Relaxed surfaces of Th5PSe4 (I4/mmm)

Miller indices refer to the conventional cell with roughly a = 4.2 Å, c = 29.6 Å. A slab's termination, or an adsorbate's site, needn't be the most stable one. Unless it was free, the lattice is the bulk crystal's, which may come from another functional.

A (105) slab (4 P, 16 Se and 20 Th atoms), relaxed in r2SCAN+rVV10 with the first 20 atoms held:
40
Lattice="4.1764 0 0 -2.0882 18.0905 0 0 0 27.647" pbc="T T F"
Th 0 11.982 11.221
Th 2.088 1.178 11.256
Th 0 4.915 11.34
Th 2.088 8.449 11.28
Th 2.088 15.719 11.305
Se 0 0.05 13.016
Se 2.088 3.61 12.975
P 0 7.244 12.986
Se 2.088 10.877 12.997
Se 0 14.437 12.955
Th 0 9.572 14.631
Th 2.088 6.038 14.691
Th 2.088 13.309 14.715
Th 0 16.858 14.667
Th 0 2.505 14.751
Se 2.088 1.199 16.385
P 0 4.833 16.396
Se 2.088 8.467 16.407
Se 0 12.027 16.366
Se 2.088 15.73 16.426
Th 2.089 3.512 7.914
Th 0 14.479 7.93
Th 0 0.076 7.952
Th 0.001 7.412 7.975
Th 2.089 10.715 8.048
Se 2.089 6.007 9.534
Se 0.001 2.477 9.638
P 0.001 9.641 9.634
Se 2.089 13.278 9.578
Se 0 16.865 9.558
Th 0 7.17 18.102
Th 2.089 10.909 18.147
Th 0 14.434 18.106
Th 2.089 3.674 18.187
Th -0.001 0.046 18.277
P 0.001 2.422 19.508
Se 0 9.649 19.684
Se 2.089 6.113 19.778
Se 2.089 13.291 19.764
Se 0 16.816 19.773

A (107) slab (4 P, 16 Se and 20 Th atoms), relaxed in r2SCAN+rVV10 with the first 14 atoms held:
40
Lattice="4.1764 0 0 -2.0882 20.7827 0 0 0 27.1553" pbc="T T F"
Se 2.088 17.022 11.653
Th 0 8.475 12.01
Se 0 20.54 12.197
Th 2.088 11.97 12.531
Se 0 3.401 12.864
Th 0 15.466 13.052
Se 2.088 6.919 13.408
Th 2.088 19.138 13.748
P 0 10.502 14.015
Th 2.088 1.865 14.282
Se 2.088 14.084 14.622
Th 0 5.537 14.978
Se 0 17.603 15.166
Th 2.088 9.033 15.499
Th 0 4.444 8.083
Th 2.088 7.682 8.389
P 0 16.217 8.354
Se 2.088 19.977 8.707
Se 2.088 2.538 8.98
Th 0 11.368 9.113
Th 2.088 14.794 9.524
Se 0 6.451 10.018
Th 0 18.397 9.957
Se 2.088 9.829 10.447
Th 0 1.323 10.712
P 0 13.401 11.053
Th 2.088 4.731 11.198
Se 0 0.531 15.878
Th 0 12.487 16.066
Se 2.088 3.995 16.37
Th 2.088 16.22 16.733
P 0 7.529 16.85
Th 0 19.738 17.273
Se 2.088 11.21 17.754
Th 0 2.635 17.95
Se 0 14.684 18.039
Th 2.088 6.279 18.31
Se 2.088 18.318 18.721
Th 0 9.362 18.788
Se 2.088 1.134 19.288
